Relaxed surfaces of HfTa3N6 (Ia-3)

Miller indices refer to the conventional cell with roughly a = 9.8 Å. A slab's termination, or an adsorbate's site, needn't be the most stable one. Unless it was free, the lattice is the bulk crystal's, which may come from another functional.

A (111) slab (12 Hf, 72 N and 36 Ta atoms), relaxed in RPBE:
120
Lattice="14.0309 0 0 7.0155 12.1511 0 0 0 22.7891" pbc="T T F"
N 14.188 2.102 7.517
N 8.757 10.964 7.517
N 19.147 11.236 7.517
N 6.838 2.211 7.899
N 8.697 4.816 7.899
N 12.273 4.823 7.895
N 5.511 5.123 7.899
N 17.748 8.217 7.895
N 12.072 11.262 7.895
N 3.636 1.755 7.95
N 10.693 2.271 7.95
N 6.718 8.125 7.95
Hf 0 0 8.076
Ta 8.778 2.865 8.386
Ta 5.107 3.117 8.386
Ta 7.161 6.169 8.386
Hf 6.868 0.056 8.489
Ta 12.713 3.002 8.526
Hf 10.548 5.92 8.489
Hf 3.63 6.175 8.489
Ta 19.106 9.509 8.526
Ta 10.274 11.792 8.526
N 15.522 6.839 8.61
N 12.193 7.44 8.61
N 14.378 10.023 8.61
Ta 10.885 0.352 8.662
Ta 1.878 2.548 8.662
Ta 8.283 9.251 8.662
Ta 13.788 5.961 8.897
Ta 16.006 8.96 8.897
Ta 12.299 9.381 8.897
N 8.867 0.635 9.01
N 3.132 4.155 9.01
N 9.047 7.362 9.01
N 14.414 4.04 9.295
N 10.322 9.8 9.295
N 17.356 10.463 9.295
N 1.533 0.746 9.494
N 12.618 0.955 9.494
N 6.895 10.45 9.494
N 5.365 3.017 10.339
N 8.736 3.138 10.339
N 6.946 5.997 10.339
N 6.695 0.165 10.543
N 10.54 5.716 10.543
N 3.811 6.27 10.543
N 3.854 0.039 10.758
N 12.07 3.319 10.758
N 5.122 8.794 10.758
N 13.759 6.253 10.866
N 15.767 8.789 10.866
N 12.567 9.26 10.866
Ta 8.697 1.05 10.985
Ta 3.577 4.094 10.985
Ta 8.773 7.007 10.985
Ta 2.108 1.059 11.36
Ta 12.06 1.296 11.36
Hf 7.015 4.05 11.395
Hf 14.031 4.05 11.395
Ta 16.002 6.805 11.429
Ta 11.923 7.042 11.429
Ta 6.879 9.796 11.36
Hf 10.523 10.126 11.395
Hf 17.539 10.126 11.395
Ta 14.168 10.456 11.429
Ta 5.258 1.094 11.804
Ta 10.454 4.007 11.804
Ta 5.334 7.05 11.804
N 14.303 1.847 11.923
N 8.48 10.992 11.923
N 19.311 11.463 11.923
N 15.991 4.782 12.031
N 10.177 8.062 12.031
N 15.925 11.458 12.031
N 10.22 1.831 12.246
N 3.491 2.385 12.246
N 7.336 7.935 12.246
N 7.085 2.104 12.45
N 5.295 4.963 12.45
N 8.666 5.084 12.45
N 15.443 7.146 13.295
N 12.498 7.355 13.295
N 14.151 9.801 13.295
N 13.648 4.061 13.494
N 17.721 9.789 13.494
N 10.724 10.452 13.494
N 4.983 0.739 13.779
N 10.899 3.946 13.779
N 5.164 7.466 13.779
Ta 14.274 2.14 13.892
Ta 8.747 10.871 13.892
Ta 19.072 11.292 13.892
Ta 12.153 5.553 14.127
Ta 17.176 7.749 14.127
Ta 12.763 11.001 14.127
N 1.838 0.661 14.179
N 12.54 1.262 14.179
N 6.668 10.229 14.179
Hf 10.401 1.926 14.3
Hf 3.483 2.181 14.3
Ta 15.349 5.099 14.263
Hf 7.162 8.044 14.3
Ta 10.772 8.46 14.263
Ta 15.971 10.743 14.263
Ta 6.87 1.931 14.403
Ta 8.924 4.984 14.403
Ta 5.253 5.236 14.403
Hf 14.031 8.101 14.713
N 17.369 5.83 14.839
N 10.395 6.346 14.839
N 14.329 12.127 14.839
N 8.52 2.977 14.89
N 5.334 3.284 14.89
N 15.789 3.277 14.894
N 7.193 5.89 14.89
N 8.975 8.99 14.894
N 17.329 12.035 14.894
N 13.874 5.999 15.272
N 15.93 9.015 15.272
N 12.289 9.288 15.272

A (111) slab with H added as an adsorbate (1 H, 12 Hf, 72 N and 36 Ta atoms), relaxed in RPBE with the first 62 atoms held:
121
Lattice="14.0309 0 0 7.0155 12.1511 0 0 0 22.7891" pbc="T T F"
N 14.188 2.102 6.267
N 8.757 10.964 6.267
N 19.147 11.236 6.267
N 6.838 2.211 6.649
N 8.697 4.816 6.649
N 12.273 4.823 6.645
N 5.511 5.123 6.649
N 17.748 8.217 6.645
N 12.072 11.262 6.645
N 3.636 1.755 6.7
N 10.693 2.271 6.7
N 6.718 8.125 6.7
Hf 0 0 6.826
Ta 8.778 2.865 7.136
Ta 5.107 3.117 7.136
Ta 7.161 6.169 7.136
Hf 6.868 0.056 7.239
Hf 10.548 5.92 7.239
Hf 3.63 6.175 7.239
Ta 12.713 3.002 7.276
Ta 19.106 9.509 7.276
Ta 10.274 11.792 7.276
Ta 10.885 0.352 7.412
Ta 1.878 2.548 7.412
N 15.522 6.839 7.36
N 12.193 7.44 7.36
Ta 8.283 9.251 7.412
N 14.378 10.023 7.36
Ta 13.788 5.961 7.647
Ta 16.006 8.96 7.647
Ta 12.299 9.381 7.647
N 8.867 0.635 7.76
N 3.132 4.155 7.76
N 9.047 7.362 7.76
N 14.414 4.04 8.045
N 10.322 9.8 8.045
N 17.356 10.463 8.045
N 1.533 0.746 8.244
N 12.618 0.955 8.244
N 6.895 10.45 8.244
N 5.365 3.017 9.089
N 8.736 3.138 9.089
N 6.946 5.997 9.089
N 6.695 0.165 9.293
N 10.54 5.716 9.293
N 3.811 6.27 9.293
N 3.854 0.039 9.508
N 12.07 3.319 9.508
N 5.122 8.794 9.508
N 13.759 6.253 9.616
N 15.767 8.789 9.616
N 12.567 9.26 9.616
Ta 8.697 1.05 9.735
Ta 3.577 4.094 9.735
Ta 8.773 7.007 9.735
Hf 7.015 4.05 10.145
Hf 14.031 4.05 10.145
Hf 10.523 10.126 10.145
Hf 17.539 10.126 10.145
Ta 16.002 6.805 10.179
Ta 11.923 7.042 10.179
Ta 14.168 10.456 10.179
Ta 2.1 1.051 10.114
Ta 12.068 1.299 10.112
Ta 6.862 9.803 10.115
Ta 5.249 1.127 10.519
Ta 10.448 4 10.547
Ta 5.339 7.044 10.542
N 14.285 1.835 10.672
N 8.485 11.011 10.672
N 19.325 11.451 10.675
N 15.989 4.782 10.797
N 10.17 8.058 10.84
N 15.918 11.449 10.805
N 10.222 1.825 10.997
N 3.477 2.393 10.991
N 7.336 7.938 10.996
N 7.098 2.11 11.193
N 5.29 4.956 11.198
N 8.662 5.087 11.203
N 15.448 7.153 12.042
N 12.502 7.352 12.049
N 14.104 9.787 12.053
N 13.644 4.052 12.251
N 17.723 9.784 12.25
N 10.735 10.437 12.268
N 4.984 0.753 12.491
N 10.899 3.95 12.525
N 5.158 7.46 12.524
Ta 14.264 2.141 12.639
Ta 8.751 10.878 12.628
Ta 19.073 11.289 12.643
Ta 12.755 11.057 12.84
N 1.845 0.655 12.92
N 12.536 1.255 12.94
Ta 12.172 5.544 12.87
Ta 17.182 7.749 12.875
N 6.68 10.235 12.938
Hf 10.404 1.926 13.046
Hf 3.48 2.186 13.041
Ta 15.37 5.087 13.003
Hf 7.13 8.036 13.04
Ta 10.664 8.374 12.952
Ta 15.97 10.745 12.994
Ta 6.868 1.943 13.138
Ta 8.916 4.974 13.149
Ta 5.252 5.233 13.147
Hf 14.076 8.07 13.445
N 8.519 2.981 13.639
N 5.332 3.278 13.639
N 15.791 3.269 13.646
N 17.367 5.822 13.586
N 7.186 5.885 13.642
N 10.391 6.347 13.588
N 17.314 12.033 13.641
N 14.314 12.137 13.584
N 8.962 8.937 13.654
N 13.888 5.992 14.02
N 15.927 9.011 14.021
N 12.288 9.246 14.111
H 12.051 9.435 15.091
